Relaxed surfaces of TiNBr (Pmmn)

Miller indices refer to the conventional cell with roughly a = 3.3 Å, b = 3.9 Å, c = 8.3 Å. A slab's termination, or an adsorbate's site, needn't be the most stable one. Unless it was free, the lattice is the bulk crystal's, which may come from another functional.

A (001) slab (4 Br, 4 N and 4 Ti atoms), relaxed in r2SCAN+rVV10:
12
Lattice="3.3557 0 0 0 3.9117 0 0 0 28.6081" pbc="T T F"
Br 2.517 0.978 7.393
Ti 0.839 0.978 9.376
N 0.839 2.934 9.792
N 2.517 0.978 10.468
Ti 2.517 2.934 10.884
Br 0.839 2.934 12.866
Br 2.517 0.978 15.742
Ti 0.839 0.978 17.725
N 0.839 2.934 18.14
N 2.517 0.978 18.816
Ti 2.517 2.934 19.232
Br 0.839 2.934 21.215

A (001) slab (6 Br, 6 N and 6 Ti atoms), relaxed in r2SCAN+rVV10 with the first 6 atoms held:
18
Lattice="3.3557 0 0 0 3.9117 0 0 0 37.0429" pbc="T T F"
Br 2.517 0.978 15.785
Ti 0.839 0.978 17.77
N 0.839 2.934 18.184
N 2.517 0.978 18.858
Ti 2.517 2.934 19.273
Br 0.839 2.934 21.258
Br 2.517 0.978 7.393
Ti 0.839 0.978 9.376
N 0.839 2.934 9.792
N 2.517 0.978 10.468
Ti 2.517 2.934 10.884
Br 0.839 2.934 12.866
Br 2.517 0.978 24.176
Ti 0.839 0.978 26.159
N 0.839 2.934 26.575
N 2.517 0.978 27.25
Ti 2.517 2.934 27.666
Br 0.839 2.934 29.65
